Relaxed structures from a DFT study of the etch step (*O)3Si(OCH3) + H2O(g) → (*O)3Si(OH) + CH3OH(g) (H2O replacing OCH3) on α-cristobalite SiO2(101) with 4.9 single silanols per nm²

They can include metastable forms, forms that only their symmetry keeps from distorting, and reference structures, such as a clean host or a free molecule. Many lattices were held, and may come from another functional. Learned potentials proposed many of the starting structures, and made any amorphous part.

A slab (1 C, 18 H, 64 O and 32 Si atoms), relaxed in r2SCAN+rVV10 with the first 40 atoms held:
115
Lattice="12.8567 0 0 -2.0524 12.6918 0 0 0 22.5" pbc="T T F"
H 7.08 2.814 6
H 3.353 5.987 6
H -0.375 9.16 6
H 8.755 12.333 6
H 1.73 0.184 6.474
H 10.859 3.357 6.474
H 7.132 6.53 6.474
H 3.405 9.703 6.474
O 5.86 1.102 7.332
O 2.133 4.275 7.332
O 11.262 7.448 7.332
O 7.535 10.621 7.332
Si 6.589 2.542 7.355
Si 2.862 5.715 7.355
Si -0.866 8.888 7.355
Si 8.264 12.061 7.355
Si 2.254 0.295 7.843
O 9.267 0.518 7.774
Si 11.383 3.467 7.843
O 5.539 3.691 7.774
Si 7.656 6.64 7.843
O 1.812 6.864 7.774
Si 3.929 9.813 7.843
O 10.941 10.037 7.774
O 0 2.816 7.898
O 9.129 5.989 7.898
O 5.402 9.162 7.898
O 1.675 12.335 7.898
Si 5.232 0.017 8.345
O 2.383 1.84 8.29
Si 1.505 3.19 8.345
O 11.512 5.013 8.29
Si 10.634 6.363 8.345
O 7.785 8.186 8.29
Si 6.907 9.536 8.345
O 4.058 11.358 8.29
O 7.806 2.577 8.414
O 4.078 5.75 8.414
O 0.351 8.923 8.414
O 9.481 12.096 8.414
Si 9.107 1.721 8.852
O 10.409 2.676 8.866
Si 5.377 4.89 8.852
O 6.679 5.848 8.865
Si 1.65 8.064 8.855
O 2.953 9.02 8.866
Si 10.781 11.239 8.854
O -0.773 12.194 8.866
O 5.256 0.666 9.818
O 1.531 3.835 9.822
O 10.663 7.009 9.821
O 6.893 10.174 9.83
O 5.187 4.294 10.342
O 8.924 1.154 10.355
O 1.454 7.492 10.354
O 10.593 10.673 10.358
Si 4.567 0.416 11.249
O 0.068 2.174 11.231
O 9.168 5.365 11.218
O 1.745 11.682 11.221
Si 0.852 3.593 11.259
Si 9.975 6.77 11.255
O 5.45 8.544 11.301
Si 6.242 9.956 11.291
O 3.539 1.62 11.571
O -0.169 4.8 11.584
O 8.969 7.99 11.578
O 5.25 11.179 11.653
Si 9.397 1.389 11.887
Si 5.652 4.517 11.879
Si 1.922 7.696 11.894
Si 11.065 10.884 11.895
O 7.128 3.916 12.141
O 3.388 7.076 12.142
O -0.319 10.281 12.147
O 10.861 0.771 12.157
O 9.522 2.958 12.247
O 5.767 6.087 12.222
O 2.045 9.263 12.271
O -1.679 12.451 12.275
O 5.718 0.454 12.383
Si 12.411 1.145 12.382
O 2.007 3.613 12.392
Si 8.669 4.324 12.364
O 11.125 6.775 12.393
Si 4.932 7.459 12.401
O 7.434 9.979 12.388
Si 1.232 10.652 12.373
Si 3.325 2.734 12.732
Si -0.406 5.913 12.741
Si 8.743 9.099 12.738
O 8.335 0.63 12.845
O 4.601 3.726 12.825
O 0.859 6.916 12.836
O 10.016 10.093 12.842
Si 5.005 12.331 12.772
O -0.207 1.846 13.836
O 8.901 5.022 13.822
O 1.472 11.361 13.824
O 5.133 8.055 13.895
O 2.978 1.99 14.14
O 8.393 8.364 14.149
H 0.705 1.808 14.165
H 9.809 4.982 14.156
O -0.755 5.173 14.15
H 6.046 8.149 14.199
H 2.377 11.311 14.168
O 4.652 11.704 14.224
H 3.32 1.095 14.26
H -0.406 4.282 14.28
H 8.717 7.463 14.274
H 6.522 10.849 14.64
C 5.61 11.174 15.148
H 5.158 10.316 15.645
H 5.862 11.939 15.885

A slab (1 C, 18 H, 64 O and 32 Si atoms), relaxed in r2SCAN+rVV10 with the first 40 atoms held:
115
Lattice="12.8567 0 0 -2.0524 12.6918 0 0 0 22.5" pbc="T T F"
H 7.08 2.814 6
H 3.353 5.987 6
H -0.375 9.16 6
H 8.755 12.333 6
H 1.73 0.184 6.474
H 10.859 3.357 6.474
H 7.132 6.53 6.474
H 3.405 9.703 6.474
O 5.86 1.102 7.332
O 2.133 4.275 7.332
O 11.262 7.448 7.332
O 7.535 10.621 7.332
Si 6.589 2.542 7.355
Si 2.862 5.715 7.355
Si -0.866 8.888 7.355
Si 8.264 12.061 7.355
Si 2.254 0.295 7.843
O 9.267 0.518 7.774
Si 11.383 3.467 7.843
O 5.539 3.691 7.774
Si 7.656 6.64 7.843
O 1.812 6.864 7.774
Si 3.929 9.813 7.843
O 10.941 10.037 7.774
O 0 2.816 7.898
O 9.129 5.989 7.898
O 5.402 9.162 7.898
O 1.675 12.335 7.898
Si 5.232 0.017 8.345
O 2.383 1.84 8.29
Si 1.505 3.19 8.345
O 11.512 5.013 8.29
Si 10.634 6.363 8.345
O 7.785 8.186 8.29
Si 6.907 9.536 8.345
O 4.058 11.358 8.29
O 7.806 2.577 8.414
O 4.078 5.75 8.414
O 0.351 8.923 8.414
O 9.481 12.096 8.414
Si 9.107 1.722 8.849
O 10.409 2.677 8.865
Si 5.377 4.89 8.854
O 6.68 5.847 8.865
Si 1.649 8.064 8.854
O 2.953 9.019 8.866
Si 10.781 11.239 8.854
O -0.773 12.193 8.866
O 5.265 0.659 9.821
O 1.538 3.834 9.822
O 10.666 7.011 9.82
O 6.889 10.165 9.835
O 5.187 4.297 10.346
O 8.927 1.153 10.35
O 1.441 7.492 10.352
O 10.584 10.677 10.357
O 0.085 2.161 11.224
O 9.167 5.371 11.213
O 1.77 11.669 11.23
Si 4.591 0.405 11.258
Si 0.865 3.582 11.26
Si 9.979 6.773 11.254
O 5.47 8.522 11.321
Si 6.254 9.938 11.303
O 3.55 1.599 11.578
O -0.161 4.783 11.59
O 8.979 7.993 11.584
O 5.243 11.151 11.664
Si 9.409 1.397 11.877
Si 5.658 4.509 11.883
Si 1.922 7.68 11.889
Si 11.067 10.88 11.891
O 10.87 0.771 12.144
O 7.136 3.908 12.134
O 3.387 7.051 12.108
O -0.313 10.272 12.115
O 9.54 2.966 12.234
O 5.767 6.074 12.248
O 2.049 9.245 12.279
O -1.668 12.444 12.282
O 5.745 0.45 12.389
Si 12.42 1.138 12.376
O 2.021 3.595 12.394
Si 8.675 4.325 12.357
O 11.132 6.763 12.389
Si 4.923 7.444 12.411
O 7.444 9.976 12.396
Si 1.234 10.633 12.363
Si 3.338 2.716 12.735
Si -0.402 5.899 12.742
O 8.341 0.649 12.832
O 4.613 3.706 12.829
O 0.864 6.9 12.837
Si 8.753 9.097 12.752
O 10.028 10.092 12.847
Si 5.039 12.316 12.765
O -0.207 1.847 13.83
O 8.902 5.018 13.818
O 1.46 11.337 13.824
O 5.051 8.035 13.911
O 3.004 1.963 14.144
H 9.812 4.987 14.149
H 3.286 1.042 14.218
H 0.7 1.807 14.169
O -0.753 5.159 14.151
H 5.932 8.265 14.23
O 8.429 8.358 14.163
H 2.324 11.161 14.219
O 4.813 11.623 14.214
H -0.42 4.261 14.271
H 8.698 7.436 14.256
C 4.87 12.37 15.43
H 7.877 0.205 15.519
H 6.107 0.409 15.48
H 4.772 11.665 16.256

A slab (1 C, 18 H, 64 O and 32 Si atoms), relaxed in r2SCAN+rVV10 with the first 40 atoms held:
115
Lattice="12.8567 0 0 -2.0524 12.6918 0 0 0 25" pbc="T T F"
H 7.08 2.814 6
H 3.353 5.987 6
H -0.375 9.16 6
H 8.755 12.333 6
H 1.73 0.184 6.474
H 10.859 3.357 6.474
H 7.132 6.53 6.474
H 3.405 9.703 6.474
O 5.86 1.102 7.332
O 2.133 4.275 7.332
O 11.262 7.448 7.332
O 7.535 10.621 7.332
Si 6.589 2.542 7.355
Si 2.862 5.715 7.355
Si -0.866 8.888 7.355
Si 8.264 12.061 7.355
Si 2.254 0.295 7.843
O 9.267 0.518 7.774
Si 11.383 3.467 7.843
O 5.539 3.691 7.774
Si 7.656 6.64 7.843
O 1.812 6.864 7.774
Si 3.929 9.813 7.843
O 10.941 10.037 7.774
O 0 2.816 7.898
O 9.129 5.989 7.898
O 5.402 9.162 7.898
O 1.675 12.335 7.898
Si 5.232 0.017 8.345
O 2.383 1.84 8.29
Si 1.505 3.19 8.345
O 11.512 5.013 8.29
Si 10.634 6.363 8.345
O 7.785 8.186 8.29
Si 6.907 9.536 8.345
O 4.058 11.358 8.29
O 7.806 2.577 8.414
O 4.078 5.75 8.414
O 0.351 8.923 8.414
O 9.481 12.096 8.414
Si 9.107 1.721 8.852
O 10.409 2.676 8.866
Si 5.378 4.89 8.852
O 6.68 5.848 8.865
Si 1.65 8.065 8.854
O 2.953 9.02 8.866
Si 10.781 11.238 8.854
O -0.773 12.194 8.866
O 5.253 0.665 9.819
O 1.529 3.835 9.822
O 10.66 7.008 9.822
O 6.892 10.173 9.831
O 5.186 4.294 10.342
O 8.922 1.152 10.355
O 1.452 7.492 10.353
O 10.592 10.67 10.357
O 0.068 2.171 11.23
O 9.167 5.363 11.219
O 1.742 11.682 11.224
Si 4.565 0.416 11.251
Si 0.85 3.591 11.259
Si 9.972 6.769 11.255
O 5.449 8.542 11.303
Si 6.241 9.955 11.291
O 3.537 1.62 11.574
O -0.172 4.798 11.585
O 8.966 7.987 11.581
O 5.248 11.178 11.653
Si 9.396 1.387 11.887
Si 5.652 4.517 11.879
Si 1.921 7.696 11.892
Si 11.064 10.881 11.894
O 7.126 3.913 12.14
O 3.386 7.073 12.137
O -0.32 10.276 12.145
O 10.861 0.768 12.154
O 9.522 2.956 12.247
O 5.767 6.087 12.225
O 2.045 9.262 12.27
O -1.679 12.448 12.273
O 5.717 0.453 12.384
Si 12.411 1.141 12.38
O 2.005 3.612 12.393
Si 8.667 4.321 12.365
O 11.123 6.774 12.393
Si 4.93 7.458 12.401
O 7.432 9.979 12.389
Si 1.23 10.649 12.374
Si 3.324 2.736 12.734
Si -0.407 5.912 12.74
Si 8.742 9.098 12.74
O 8.335 0.628 12.844
O 4.599 3.727 12.825
O 0.858 6.915 12.833
O 10.015 10.092 12.84
Si 5.004 12.33 12.772
O -0.207 1.84 13.836
O 8.898 5.017 13.823
O 1.469 11.354 13.827
O 5.123 8.053 13.896
O 2.976 1.997 14.144
H 0.704 1.802 14.165
H 9.806 4.975 14.159
O -0.755 5.176 14.152
H 6.034 8.148 14.205
O 8.392 8.369 14.153
H 2.372 11.302 14.172
O 4.652 11.703 14.224
H 3.33 1.108 14.275
H -0.396 4.292 14.292
H 8.724 7.472 14.286
H 6.525 10.854 14.644
C 5.611 11.178 15.149
H 5.162 10.32 15.649
H 5.861 11.946 15.885

A slab (1 C, 20 H, 65 O and 32 Si atoms), relaxed in r2SCAN+rVV10 with the first 40 atoms held:
118
Lattice="12.8567 0 0 -2.0524 12.6918 0 0 0 25" pbc="T T F"
H 7.08 2.814 6
H 3.353 5.987 6
H -0.375 9.16 6
H 8.755 12.333 6
H 1.73 0.184 6.474
H 10.859 3.357 6.474
H 7.132 6.53 6.474
H 3.405 9.703 6.474
O 5.86 1.102 7.332
O 2.133 4.275 7.332
O 11.262 7.448 7.332
O 7.535 10.621 7.332
Si 6.589 2.542 7.355
Si 2.862 5.715 7.355
Si -0.866 8.888 7.355
Si 8.264 12.061 7.355
Si 2.254 0.295 7.843
O 9.267 0.518 7.774
Si 11.383 3.467 7.843
O 5.539 3.691 7.774
Si 7.656 6.64 7.843
O 1.812 6.864 7.774
Si 3.929 9.813 7.843
O 10.941 10.037 7.774
O 0 2.816 7.898
O 9.129 5.989 7.898
O 5.402 9.162 7.898
O 1.675 12.335 7.898
Si 5.232 0.017 8.345
O 2.383 1.84 8.29
Si 1.505 3.19 8.345
O 11.512 5.013 8.29
Si 10.634 6.363 8.345
O 7.785 8.186 8.29
Si 6.907 9.536 8.345
O 4.058 11.358 8.29
O 7.806 2.577 8.414
O 4.078 5.75 8.414
O 0.351 8.923 8.414
O 9.481 12.096 8.414
Si 9.108 1.722 8.842
Si 5.378 4.892 8.85
Si 10.777 11.239 8.849
O 10.41 2.677 8.865
O 6.681 5.846 8.866
Si 1.65 8.064 8.854
O 2.952 9.022 8.868
O -0.771 12.189 8.867
O 5.272 0.624 9.845
O 1.561 3.83 9.824
O 10.656 7.01 9.824
O 6.906 10.165 9.833
O 8.931 1.128 10.331
O 5.183 4.29 10.337
O 10.54 10.683 10.345
O 1.448 7.486 10.35
O 0.169 2.096 11.203
Si 4.65 0.357 11.305
Si 0.915 3.532 11.266
O 9.237 5.347 11.259
Si 10.026 6.76 11.288
O 5.508 8.51 11.321
Si 6.303 9.917 11.309
O 1.819 11.631 11.301
O -0.132 4.702 11.627
O 3.609 1.548 11.652
O 9.022 7.962 11.664
O 5.303 11.132 11.697
Si 9.475 1.364 11.835
Si 5.726 4.5 11.849
Si 1.969 7.628 11.878
O -0.289 10.169 11.943
Si 11.103 10.835 11.853
O 10.934 0.705 12.047
O 7.188 3.843 12.034
O 3.448 7.015 12.045
O 9.617 2.928 12.191
O 5.852 6.059 12.218
Si 12.473 1.072 12.336
Si 8.716 4.265 12.35
O 2.064 9.181 12.332
O -1.583 12.391 12.286
O 5.802 0.383 12.442
O 2.078 3.531 12.395
O 11.221 6.741 12.378
Si 4.981 7.411 12.403
O 7.504 9.955 12.387
Si 1.221 10.554 12.356
O 8.431 0.628 12.82
Si 3.428 2.717 12.753
O 4.689 3.72 12.829
Si -0.347 5.846 12.758
O 0.948 6.813 12.836
Si 8.814 9.099 12.807
Si 5.126 12.304 12.8
O 10.099 10.079 12.861
O -0.227 1.788 13.799
O 8.808 4.86 13.852
O 5.221 7.93 13.905
O 1.348 11.12 13.878
H 1.186 12.053 14.054
H 0.637 1.701 14.219
O 3.195 1.973 14.195
H -0.487 4.191 14.246
O -0.678 5.134 14.183
H 9.676 5.109 14.193
O 8.622 8.476 14.285
O 4.966 11.723 14.311
H 7.791 8.014 14.45
H 4.542 8.488 14.376
H 3.858 10.401 14.841
H 6.481 10.413 14.895
H 3.669 2.325 14.953
H 2.613 9.53 14.956
H 6.878 12.147 15.039
O 3.553 9.533 15.168
C 6.09 11.4 15.152
H 5.733 11.394 16.182

A slab (1 C, 20 H, 65 O and 32 Si atoms), relaxed in r2SCAN+rVV10 with the first 40 atoms held:
118
Lattice="12.8567 0 0 -2.0524 12.6918 0 0 0 25" pbc="T T F"
H 7.08 2.814 6
H 3.353 5.987 6
H -0.375 9.16 6
H 8.755 12.333 6
H 1.73 0.184 6.474
H 10.859 3.357 6.474
H 7.132 6.53 6.474
H 3.405 9.703 6.474
O 5.86 1.102 7.332
O 2.133 4.275 7.332
O 11.262 7.448 7.332
O 7.535 10.621 7.332
Si 6.589 2.542 7.355
Si 2.862 5.715 7.355
Si -0.866 8.888 7.355
Si 8.264 12.061 7.355
Si 2.254 0.295 7.843
O 9.267 0.518 7.774
Si 11.383 3.467 7.843
O 5.539 3.691 7.774
Si 7.656 6.64 7.843
O 1.812 6.864 7.774
Si 3.929 9.813 7.843
O 10.941 10.037 7.774
O 0 2.816 7.898
O 9.129 5.989 7.898
O 5.402 9.162 7.898
O 1.675 12.335 7.898
Si 5.232 0.017 8.345
O 2.383 1.84 8.29
Si 1.505 3.19 8.345
O 11.512 5.013 8.29
Si 10.634 6.363 8.345
O 7.785 8.186 8.29
Si 6.907 9.536 8.345
O 4.058 11.358 8.29
O 7.806 2.577 8.414
O 4.078 5.75 8.414
O 0.351 8.923 8.414
O 9.481 12.096 8.414
Si 1.647 8.067 8.847
Si 9.105 1.719 8.853
O 10.41 2.671 8.868
Si 5.378 4.894 8.851
O 6.682 5.847 8.867
O 2.955 9.017 8.867
Si 10.78 11.237 8.851
O -0.773 12.194 8.866
O 5.265 0.648 9.832
O 1.532 3.807 9.838
O 10.67 6.995 9.828
O 6.94 10.168 9.827
O 1.412 7.506 10.341
O 10.591 10.65 10.342
O 8.896 1.15 10.352
O 5.175 4.33 10.352
O 1.833 11.611 11.244
Si 4.641 0.349 11.283
O 0.156 2.103 11.289
Si 0.91 3.535 11.301
O 9.293 5.284 11.261
Si 10.063 6.712 11.293
O 5.58 8.457 11.279
Si 6.344 9.883 11.294
O 3.593 1.516 11.671
O -0.109 4.723 11.677
O 9.027 7.887 11.674
O 5.292 11.059 11.66
Si 1.99 7.638 11.844
Si 9.439 1.307 11.87
Si 5.723 4.492 11.867
O 3.467 6.994 11.905
Si -1.731 10.812 11.861
O 10.905 0.651 12.011
O 7.195 3.856 12.01
O -0.25 10.182 12.02
O 9.555 2.855 12.315
O 5.835 6.037 12.331
Si 4.968 7.399 12.349
O 2.139 9.189 12.306
O -1.603 12.372 12.278
O 5.815 0.368 12.398
Si 12.43 1.039 12.369
O 2.099 3.533 12.403
Si 8.726 4.241 12.369
O 11.247 6.728 12.389
O 7.533 9.932 12.38
Si 1.282 10.556 12.352
O 8.427 0.495 12.843
Si 3.429 2.693 12.766
O 4.706 3.677 12.832
Si -0.295 5.88 12.807
O 1.003 6.844 12.838
Si 8.826 9.035 12.8
O 10.114 10.022 12.834
Si 5.091 12.217 12.769
O 1.534 11.182 13.841
O 12.462 1.652 13.869
O 8.94 4.85 13.86
O 5.045 8.002 13.854
H 4.601 8.839 14.021
H 1.15 12.046 14.035
H 8.651 5.752 14.05
O 3.214 1.945 14.205
H 0.439 1.986 14.214
O 8.572 8.318 14.22
O 4.872 11.522 14.239
O -0.455 5.255 14.289
H 11.539 4.881 14.501
H 3.948 11.483 14.519
H 8.22 11.724 14.459
H 8.015 8.863 14.828
H 3.515 2.405 14.993
H 6.374 10.512 15.169
C 8.093 11.373 15.49
O 7.218 10.242 15.558
H 9.061 11.053 15.876
H 7.718 12.198 16.103

A slab (1 C, 20 H, 65 O and 32 Si atoms), relaxed in r2SCAN+rVV10 with the first 40 atoms held:
118
Lattice="12.8567 0 0 -2.0524 12.6918 0 0 0 25" pbc="T T F"
H 7.08 2.814 6
H 3.353 5.987 6
H -0.375 9.16 6
H 8.755 12.333 6
H 1.73 0.184 6.474
H 10.859 3.357 6.474
H 7.132 6.53 6.474
H 3.405 9.703 6.474
O 5.86 1.102 7.332
O 2.133 4.275 7.332
O 11.262 7.448 7.332
O 7.535 10.621 7.332
Si 6.589 2.542 7.355
Si 2.862 5.715 7.355
Si -0.866 8.888 7.355
Si 8.264 12.061 7.355
Si 2.254 0.295 7.843
O 9.267 0.518 7.774
Si 11.383 3.467 7.843
O 5.539 3.691 7.774
Si 7.656 6.64 7.843
O 1.812 6.864 7.774
Si 3.929 9.813 7.843
O 10.941 10.037 7.774
O 0 2.816 7.898
O 9.129 5.989 7.898
O 5.402 9.162 7.898
O 1.675 12.335 7.898
Si 5.232 0.017 8.345
O 2.383 1.84 8.29
Si 1.505 3.19 8.345
O 11.512 5.013 8.29
Si 10.634 6.363 8.345
O 7.785 8.186 8.29
Si 6.907 9.536 8.345
O 4.058 11.358 8.29
O 7.806 2.577 8.414
O 4.078 5.75 8.414
O 0.351 8.923 8.414
O 9.481 12.096 8.414
Si 9.11 1.723 8.844
O 10.409 2.681 8.864
Si 5.378 4.892 8.856
O 6.68 5.849 8.866
Si 1.648 8.065 8.854
O 2.955 9.017 8.868
Si 10.776 11.237 8.851
O -0.773 12.188 8.867
O 5.275 0.619 9.844
O 1.54 3.835 9.821
O 10.671 7.018 9.816
O 6.897 10.156 9.839
O 8.948 1.147 10.342
O 1.432 7.492 10.349
O 10.527 10.671 10.342
O 5.193 4.313 10.355
O 0.132 2.127 11.223
O 9.169 5.367 11.19
Si 9.985 6.764 11.247
Si 4.603 0.363 11.288
Si 0.885 3.561 11.265
O 5.467 8.53 11.336
Si 6.265 9.94 11.306
O 1.748 11.651 11.261
O 3.595 1.588 11.599
O -0.159 4.745 11.606
O 8.977 7.976 11.587
O 5.283 11.169 11.673
Si 9.448 1.408 11.858
Si 5.668 4.512 11.893
Si 1.907 7.676 11.886
Si 11.062 10.841 11.861
O -0.332 10.185 11.986
O 10.901 0.77 12.136
O 7.15 3.915 12.131
O 3.379 7.047 12.092
O 9.572 2.978 12.206
Si 8.693 4.325 12.343
O 5.768 6.079 12.276
O 2.031 9.228 12.311
O -1.648 12.398 12.269
O 5.743 0.375 12.444
Si 12.461 1.104 12.373
O 2.049 3.587 12.388
O 11.137 6.742 12.382
Si 4.908 7.44 12.404
O 7.452 9.962 12.406
Si 1.18 10.608 12.376
Si 3.361 2.706 12.749
Si -0.403 5.875 12.743
O 8.371 0.681 12.813
O 4.633 3.704 12.84
O 0.867 6.871 12.834
Si 8.761 9.077 12.754
O 10.035 10.067 12.847
Si 5.087 12.332 12.786
O -0.159 1.8 13.829
O 8.929 5.017 13.802
O 1.294 11.299 13.829
O 5.003 8.047 13.915
H 9.839 4.977 14.134
H 0.75 1.758 14.164
O 3.004 1.97 14.157
O -0.767 5.154 14.159
O 8.417 8.345 14.166
H 3.341 1.073 14.286
H -0.403 4.273 14.312
H 8.73 7.44 14.287
H 5.89 8.151 14.283
O 4.977 11.722 14.292
H 1.855 10.791 14.481
H 6.839 10.888 14.753
H 3.344 9.172 14.971
H 3.775 10.632 14.958
C 6.106 11.582 15.171
O 3.08 10.039 15.308
H 6.578 12.552 15.338
H 5.731 11.19 16.117

A slab (1 C, 20 H, 65 O and 32 Si atoms), relaxed in r2SCAN+rVV10 with the first 40 atoms held:
118
Lattice="12.8567 0 0 -2.0524 12.6918 0 0 0 25" pbc="T T F"
H 7.08 2.814 6
H 3.353 5.987 6
H -0.375 9.16 6
H 8.755 12.333 6
H 1.73 0.184 6.474
H 10.859 3.357 6.474
H 7.132 6.53 6.474
H 3.405 9.703 6.474
O 5.86 1.102 7.332
O 2.133 4.275 7.332
O 11.262 7.448 7.332
O 7.535 10.621 7.332
Si 6.589 2.542 7.355
Si 2.862 5.715 7.355
Si -0.866 8.888 7.355
Si 8.264 12.061 7.355
Si 2.254 0.295 7.843
O 9.267 0.518 7.774
Si 11.383 3.467 7.843
O 5.539 3.691 7.774
Si 7.656 6.64 7.843
O 1.812 6.864 7.774
Si 3.929 9.813 7.843
O 10.941 10.037 7.774
O 0 2.816 7.898
O 9.129 5.989 7.898
O 5.402 9.162 7.898
O 1.675 12.335 7.898
Si 5.232 0.017 8.345
O 2.383 1.84 8.29
Si 1.505 3.19 8.345
O 11.512 5.013 8.29
Si 10.634 6.363 8.345
O 7.785 8.186 8.29
Si 6.907 9.536 8.345
O 4.058 11.358 8.29
O 7.806 2.577 8.414
O 4.078 5.75 8.414
O 0.351 8.923 8.414
O 9.481 12.096 8.414
Si 9.112 1.722 8.849
Si 10.775 11.238 8.847
O 10.409 2.681 8.864
Si 5.379 4.891 8.853
O 6.679 5.85 8.863
Si 1.65 8.063 8.851
O 2.95 9.025 8.868
O -0.77 12.185 8.87
O 1.546 3.862 9.806
O 10.687 7.025 9.812
O 6.896 10.18 9.831
O 5.208 0.606 9.851
O 5.211 4.291 10.344
O 1.463 7.462 10.34
O 10.519 10.663 10.333
O 8.972 1.149 10.354
O 0.23 2.123 11.233
O 9.217 5.359 11.188
Si 10.015 6.765 11.247
Si 0.919 3.589 11.26
O 5.465 8.573 11.323
Si 6.284 9.968 11.31
Si 4.631 0.46 11.351
O 1.796 11.741 11.516
O -0.167 4.74 11.599
O 8.999 7.969 11.588
O 3.632 1.681 11.678
O 5.314 11.195 11.716
Si 11.084 10.824 11.838
Si 9.518 1.401 11.861
Si 5.722 4.535 11.865
Si 1.962 7.64 11.869
O -0.308 10.147 11.915
O 10.986 0.785 12.109
O 7.193 3.907 12.104
O 3.439 7.034 12.089
O 9.62 2.973 12.211
O 5.865 6.114 12.169
Si 8.733 4.316 12.336
O 2.067 9.205 12.265
O -1.588 12.374 12.252
O 5.868 0.541 12.389
Si 12.546 1.097 12.373
O 2.087 3.697 12.365
O 11.172 6.76 12.38
Si 4.973 7.444 12.382
O 7.49 9.97 12.391
Si 1.182 10.544 12.395
Si -0.376 5.876 12.735
Si 8.786 9.076 12.75
O 8.488 0.648 12.848
Si 3.386 2.833 12.808
O 0.911 6.855 12.822
O 10.078 10.05 12.845
Si 5.13 12.392 12.795
O 4.682 3.806 12.861
O -0.062 1.765 13.835
O 8.955 5.013 13.796
O 5.132 7.992 13.902
O 1.175 11.026 13.962
H 0.861 1.787 14.142
H 9.859 4.957 14.141
O 2.985 2.211 14.236
O -0.742 5.179 14.162
H 6.034 8.012 14.248
O 8.444 8.342 14.162
H 8.755 7.433 14.27
O 4.832 11.874 14.304
H -0.315 4.34 14.371
H 0.994 10.333 14.605
H 3.618 1.59 14.702
H 6.082 10.303 14.838
H 1.985 12.32 14.914
H 5.408 0.248 15.104
C 5.827 11.312 15.166
H 6.727 11.933 15.177
O 4.479 0.379 15.353
H 5.403 11.268 16.17

A slab (1 C, 20 H, 65 O and 32 Si atoms), relaxed in r2SCAN+rVV10 with the first 40 atoms held:
118
Lattice="12.8567 0 0 -2.0524 12.6918 0 0 0 25" pbc="T T F"
H 7.08 2.814 6
H 3.353 5.987 6
H -0.375 9.16 6
H 8.755 12.333 6
H 1.73 0.184 6.474
H 10.859 3.357 6.474
H 7.132 6.53 6.474
H 3.405 9.703 6.474
O 5.86 1.102 7.332
O 2.133 4.275 7.332
O 11.262 7.448 7.332
O 7.535 10.621 7.332
Si 6.589 2.542 7.355
Si 2.862 5.715 7.355
Si -0.866 8.888 7.355
Si 8.264 12.061 7.355
Si 2.254 0.295 7.843
O 9.267 0.518 7.774
Si 11.383 3.467 7.843
O 5.539 3.691 7.774
Si 7.656 6.64 7.843
O 1.812 6.864 7.774
Si 3.929 9.813 7.843
O 10.941 10.037 7.774
O 0 2.816 7.898
O 9.129 5.989 7.898
O 5.402 9.162 7.898
O 1.675 12.335 7.898
Si 5.232 0.017 8.345
O 2.383 1.84 8.29
Si 1.505 3.19 8.345
O 11.512 5.013 8.29
Si 10.634 6.363 8.345
O 7.785 8.186 8.29
Si 6.907 9.536 8.345
O 4.058 11.358 8.29
O 7.806 2.577 8.414
O 4.078 5.75 8.414
O 0.351 8.923 8.414
O 9.481 12.096 8.414
Si 9.108 1.721 8.843
Si 10.777 11.239 8.848
O 10.41 2.677 8.865
Si 5.378 4.892 8.85
O 6.68 5.847 8.866
Si 1.65 8.064 8.854
O 2.952 9.022 8.867
O -0.771 12.188 8.867
O 5.274 0.624 9.844
O 1.558 3.827 9.826
O 10.652 7.014 9.822
O 6.903 10.168 9.832
O 8.934 1.126 10.331
O 5.187 4.288 10.337
O 10.538 10.684 10.345
O 1.449 7.486 10.35
O 0.163 2.099 11.21
Si 4.649 0.363 11.304
Si 0.914 3.534 11.27
O 9.241 5.351 11.262
Si 10.025 6.766 11.287
O 5.508 8.514 11.32
Si 6.302 9.921 11.309
O 1.816 11.637 11.302
O 3.612 1.558 11.645
O -0.129 4.706 11.633
O 9.018 7.965 11.666
O 5.301 11.135 11.699
Si 9.476 1.364 11.835
Si 5.73 4.5 11.849
Si 1.97 7.63 11.878
O -0.29 10.169 11.938
Si 11.102 10.836 11.852
O 7.193 3.846 12.036
O 3.449 7.017 12.044
O 10.934 0.702 12.053
O 9.622 2.929 12.185
O 5.854 6.061 12.213
Si 12.473 1.071 12.341
O 2.066 9.184 12.328
O -1.58 12.392 12.284
O 5.801 0.389 12.441
O 2.076 3.528 12.4
Si 8.721 4.266 12.351
O 11.225 6.755 12.37
Si 4.984 7.412 12.401
O 7.504 9.962 12.385
Si 1.22 10.556 12.353
O 8.429 0.633 12.821
Si 3.431 2.721 12.754
O 4.693 3.721 12.83
Si -0.349 5.855 12.758
O 0.951 6.817 12.838
Si 8.811 9.103 12.807
Si 5.124 12.309 12.801
O 10.099 10.08 12.86
O -0.227 1.78 13.806
O 8.82 4.856 13.854
O 5.228 7.926 13.904
O 1.346 11.118 13.876
H 1.15 12.044 14.055
H 0.636 1.695 14.228
O 3.195 1.986 14.2
H 9.691 5.097 14.193
O -0.7 5.154 14.183
H -0.473 4.22 14.271
O 8.615 8.485 14.286
O 4.96 11.732 14.314
H 4.551 8.484 14.377
H 7.78 8.031 14.453
H 3.863 10.398 14.84
H 3.776 2.239 14.921
H 6.476 10.435 14.919
H 2.622 9.522 14.962
H 6.865 12.172 15.051
O 3.563 9.529 15.17
C 6.08 11.422 15.165
H 5.716 11.424 16.193
